Relaxed point defects in InCuBe2Te4 (I-42m)

Each is one defect in a periodic cell, named by the atoms that it adds and removes. Nearby atoms may have rearranged, and its site needn't be the most stable one. Unless it was free, the lattice is the bulk crystal's, which may come from another functional.

One interstitial H atom (Be12Cu6HIn6Te24, charge +1), loosely relaxed in r2SCAN:
49
Lattice="2.9634 -8.8902 -6.0073 2.9634 8.8902 -6.0073 8.8902 -2.9634 6.0073" pbc="T T T"
Be 8.954 -0.118 -9.057
Be 5.933 -2.967 -9.017
Te 7.308 -4.544 -7.669
Te 4.561 -1.349 -7.698
Te 7.379 1.538 -7.723
Te 4.552 4.586 -7.678
Te 10.498 -1.382 -7.649
H 6.136 1.413 -6.414
Cu 5.935 -5.927 -6.006
In 8.906 -2.978 -6.022
Cu 5.871 -0.047 -5.927
Te 4.551 -4.501 -4.391
Te 10.467 -4.53 -4.351
Te 13.249 -1.37 -4.365
Te 4.529 7.314 -4.36
Te 7.292 -7.318 -4.326
Te 7.342 -1.388 -4.348
Te 4.509 1.426 -4.338
Te 10.48 1.396 -4.346
Te 7.311 4.571 -4.34
Be 2.925 -5.828 -3.078
Be 8.898 -5.923 -3.004
Be 5.92 -2.947 -3.009
Be 11.85 -2.933 -3.019
Be 2.936 -0.029 -2.999
Be 8.891 0.031 -2.996
Be 5.95 2.986 -2.989
Te 10.28 -7.497 -1.67
Te 7.528 -4.313 -1.683
Te 4.344 -1.572 -1.669
Te 10.272 -1.562 -1.673
Te 1.598 1.595 -1.678
Te 7.511 1.602 -1.654
Te 10.272 4.359 -1.661
Cu 8.901 -8.861 0
In 11.848 -5.892 -0.027
Cu 2.969 -2.945 0
Cu 8.89 -2.933 -0.005
In 0.01 0.024 -0.021
In 5.922 0.01 -0.006
In 11.837 0.04 -0.036
Cu 8.893 2.983 0.004
In 6.023 -5.813 0.068
Te 10.267 -4.34 1.635
Te 7.504 -1.555 1.648
Te 10.281 1.587 1.65
Be 8.887 -5.897 3.004
Be 5.948 -2.944 3.004
Be 8.897 0.012 2.994

One interstitial H atom (Be12Cu6HIn6Te24, charge -1), loosely relaxed in r2SCAN:
49
Lattice="2.9634 -8.8902 -6.0073 2.9634 8.8902 -6.0073 8.8902 -2.9634 6.0073" pbc="T T T"
In 5.949 -0.016 -11.978
Be 5.914 -2.977 -8.97
Be 8.881 -0.058 -8.932
Te 7.343 -4.569 -7.661
Te 10.467 -1.456 -7.68
Te 7.337 1.29 -7.672
Te 4.512 -1.467 -7.589
Te 4.499 4.651 -7.612
Cu 6.006 -5.952 -5.974
In 8.915 -3.003 -5.979
Cu 6.003 -0.086 -6.002
Cu 11.813 -0.082 -6.024
In 8.882 2.818 -6.038
In 3.02 2.934 -6.003
In 2.901 -3.12 -5.855
Te 13.192 -1.466 -4.352
Te 4.602 1.35 -4.352
Te 7.361 4.478 -4.368
Te 7.334 -7.372 -4.308
Te 10.477 -4.584 -4.315
Te 4.702 -4.53 -4.292
Te 7.373 -1.426 -4.295
Te 10.51 1.369 -4.319
Te 4.545 7.27 -4.323
Be 2.399 -5.232 -3.67
Be 8.904 -5.968 -2.976
Be 3.007 0.017 -2.97
Be 8.943 -0.009 -2.988
Be 5.962 2.946 -3
Be 11.834 3.015 -2.955
Be 8.89 5.894 -3.006
Be 6.02 -2.982 -2.919
Be 11.885 -3.03 -2.949
Te 10.264 -7.574 -1.676
Te 7.56 -4.4 -1.576
Te 4.391 -1.588 -1.628
Te 10.308 -1.603 -1.639
Te 1.609 1.585 -1.611
Te 7.543 1.565 -1.641
Te 10.252 4.365 -1.632
Cu 3.017 -2.962 0.045
Cu 8.947 -2.97 0.037
In 5.965 -0.004 0.032
Cu 8.912 2.946 0.035
H 10.636 -7.404 1.429
Te 10.316 -4.312 1.723
Te 7.526 -1.607 1.67
Te 10.305 1.535 1.668
Be 8.901 -0.026 3.021

One interstitial H atom (Be32Cu16HIn16Te64, atomic moments summing to 0.7 μB), relaxed in r2SCAN:
129
Lattice="11.8536 11.8536 0 -11.8536 11.8536 0 0 11.8536 12.0145" pbc="T T T"
Cu -2.953 2.968 0.001
In -5.924 5.939 0.007
Cu -2.973 8.878 0.01
In -5.943 11.861 0.011
In -0.004 11.873 0.004
Cu -2.978 14.839 0.008
Cu 2.98 14.84 0.006
In 0.002 17.817 0.008
Te 1.577 4.368 1.618
Te 4.325 7.513 1.641
Te 1.567 10.27 1.649
Te 7.469 10.263 1.614
Te 1.566 16.202 1.65
Te 1.565 22.128 1.646
Te -1.59 7.496 1.665
Te -4.363 10.266 1.655
Te -7.524 13.444 1.654
Te -1.601 13.436 1.659
Te 4.334 13.429 1.661
Te 10.263 13.427 1.674
Te -4.373 16.212 1.653
Te 7.499 16.191 1.653
Te -1.609 19.36 1.652
Te 4.335 19.358 1.658
Be 0.018 2.972 2.981
Be 2.962 5.923 2.986
Be -0.005 8.88 3
Be 5.911 8.88 2.983
Be -8.866 11.829 2.989
Be -2.965 11.839 3.001
Be 2.959 11.84 2.998
Be 8.862 11.82 2.978
Be -5.935 14.81 3.002
Be -0.006 14.806 2.998
Be 5.925 14.797 3.001
Be -2.97 17.771 3.003
Be 2.973 17.76 3
Be 8.897 17.756 3.006
Be 0.009 20.697 2.98
Be 5.927 20.719 3.007
Te 1.399 7.315 4.345
Te -1.373 10.472 4.344
Te 4.544 10.462 4.337
Te -4.532 13.243 4.347
Te 1.392 13.239 4.346
Te 7.304 13.211 4.337
Te -7.304 16.409 4.337
Te -1.378 16.398 4.34
Te 4.559 16.389 4.342
Te 10.504 16.402 4.336
Te -4.55 19.167 4.342
Te 1.4 19.152 4.345
Te -1.409 22.256 4.292
Te 4.561 22.318 4.343
Te 1.447 25.118 4.315
Te 7.328 19.153 4.352
H -1.321 24.998 5.114
Cu -0.318 24.008 5.867
In -2.841 26.552 5.948
Cu 0.005 5.951 6.004
In -2.965 8.908 6.001
In 2.957 8.912 6.002
Cu -5.929 11.876 6.003
Cu -0.004 11.874 6.005
Cu 5.909 11.856 6.003
In -2.966 14.838 6.005
In 2.96 14.835 5.998
In -8.883 14.858 6.014
Cu -5.934 17.8 6.006
Cu -0.007 17.796 6.003
Cu 5.945 17.77 6.014
In -2.991 20.75 6.011
In 2.925 20.795 6.003
Te 7.357 16.334 7.598
Te 4.52 19.17 7.63
Te 1.27 22.423 7.554
Te 1.365 10.472 7.664
Te -1.401 13.238 7.66
Te 4.526 13.235 7.652
Te -4.562 16.399 7.663
Te 1.364 16.396 7.659
Te -7.329 19.168 7.658
Te -1.405 19.165 7.654
Te 10.455 19.162 7.655
Te -4.565 22.326 7.677
Te 7.295 22.328 7.659
Te 4.528 25.097 7.657
Te 1.364 28.256 7.68
Te -1.432 25.128 7.906
Be 2.955 11.846 9.005
Be -0.001 14.806 9.007
Be 5.944 14.817 8.971
Be 8.87 17.747 8.973
Be -2.97 17.764 9.007
Be 2.956 17.778 8.989
Be -5.932 20.728 9.012
Be 5.913 20.733 8.986
Be 11.848 20.733 9.006
Be -0.012 20.774 8.961
Be 2.915 23.708 8.963
Be 8.883 23.693 9.009
Be 5.93 26.66 9.011
Be 2.96 29.627 9.013
Be -3.013 23.659 9.104
Be 0.034 26.703 9.11
Te 4.368 16.21 10.325
Te 7.501 19.347 10.317
Te 1.584 19.394 10.306
Te 4.325 22.136 10.314
Te 1.587 31.219 10.35
Te 1.589 13.435 10.35
Te -1.571 16.202 10.356
Te -4.343 19.351 10.35
Te -7.5 22.13 10.355
Te -1.573 22.102 10.387
Te 10.281 22.126 10.359
Te -4.37 25.294 10.38
Te 1.613 25.288 10.381
Te 7.516 25.288 10.352
Te -1.579 28.085 10.389
Te 4.363 28.06 10.358
In -0.009 11.878 12.011
Cu 2.98 14.846 11.99
In 0.001 17.826 11.984
In 5.919 17.803 11.995
Cu 8.868 20.735 11.986
Cu -8.89 20.759 12.012
Cu 2.958 20.764 11.994
In 5.896 23.724 11.984
